Relaxed crystal structures

Cs5I4Cl (R-3m), relaxed in PBE:
{"group": "R-3m", "cell": {"a": 5.427, "c": 66.977}, "sites": [["Cl", "3a", 0, 0, 0], ["Cs", "6c", 0, 0, 0.3055], ["I", "6c", 0, 0, 0.3958], ["Cs", "6c", 0, 0, 0.0972], ["I", "6c", 0, 0, 0.2014], ["Cs", "3b", 0, 0, 0.5]]}

CsI (P63/mmc), no spin, relaxed in PBE:
{"group": "P6_3/mmc", "cell": {"a": 6.662, "c": 7.786}, "sites": [["Cs", "2c", "1/3", "2/3", 0.25], ["I", "2d", "1/3", "2/3", 0.75]]}

PbICl (Pnma), relaxed in PBE:
{"group": "Pnma", "cell": {"a": 8.708, "b": 4.41, "c": 11.295}, "sites": [["Pb", "4c", 0.3657, 0.25, 0.1432], ["Cl", "4c", 0.1554, 0.25, 0.4625], ["I", "4c", -0.0177, 0.25, 0.8136]]}

Pb3I5Cl (P2/m), relaxed in PBE:
{"group": "P2/m", "cell": {"a": 15.167, "b": 4.649, "c": 15.61, "beta": 99.8}, "sites": [["Pb", "1d", 0.5, 0, 0], ["Pb", "1f", 0, 0.5, 0.5], ["Pb", "2n", 0.7657, 0.5, 0.9812], ["Pb", "2m", 0.9879, 0, 0.2364], ["I", "2n", 0.6198, 0.5, 0.1125], ["I", "2m", 0.6455, 0, 0.8679], ["I", "2n", 0.1135, 0.5, 0.1756], ["I", "2m", 0.1188, 0, 0.4258], ["I", "2n", 0.8685, 0.5, 0.3109], ["Cl", "2m", 0.8594, 0, 0.0713]]}

Pb2I3Cl (R3), relaxed in PBE:
{"group": "R3", "cell": {"a": 29.402, "c": 4.592}, "sites": [["Pb", "9b", 0.5619, 0.9954, 0], ["Pb", "9b", 0.4264, 0.0062, 0.528], ["I", "9b", 0.474, 0.928, 0.5153], ["I", "9b", 0.5142, 0.0737, 0.0021], ["I", "9b", 0.6425, 0.0714, 0.519], ["Cl", "9b", 0.3592, 0.9459, 0.9946]]}

Cs5Te2Cl (Cmcm), relaxed in PBE:
{"group": "Cmcm", "cell": {"a": 7.136, "b": 18.707, "c": 17.941}, "sites": [["Cl", "4c", 0, 0.1877, 0.25], ["Te", "8f", 0, 0.1408, 0.5685], ["Cs", "4c", 0, 0.7626, 0.25], ["Cs", "8f", 0, 0.0508, 0.1142], ["Cs", "8f", 0, 0.293, 0.0763]]}

Cs2Te (P42/mnm), no spin, relaxed in PBE:
{"group": "P4_2/mnm", "cell": {"a": 8.545, "c": 6.077}, "sites": [["Te", "2a", 0, 0, 0], ["Cs", "4f", 0.313, 0.313, 0]]}

Pb3I5Cl (P-1), relaxed in PBE:
{"group": "P-1", "cell": {"a": 17.83, "b": 15.838, "c": 4.615, "alpha": 94.28, "beta": 96.47, "gamma": 116.19}, "sites": [["Pb", "2i", 0.1331, 0.0627, 0.8094], ["Pb", "2i", 0.4276, 0.0712, 0.2257], ["Pb", "2i", 0.4095, 0.3598, 0.6623], ["I", "2i", 0.0321, 0.9026, 0.2424], ["I", "2i", 0.204, 0.2269, 0.4062], ["I", "2i", 0.2817, -0.0054, 0.663], ["I", "2i", 0.5751, 0.1351, 0.8223], ["I", "2i", 0.3891, 0.4956, 0.2086], ["Cl", "2i", 0.4403, 0.2631, 0.1752]]}
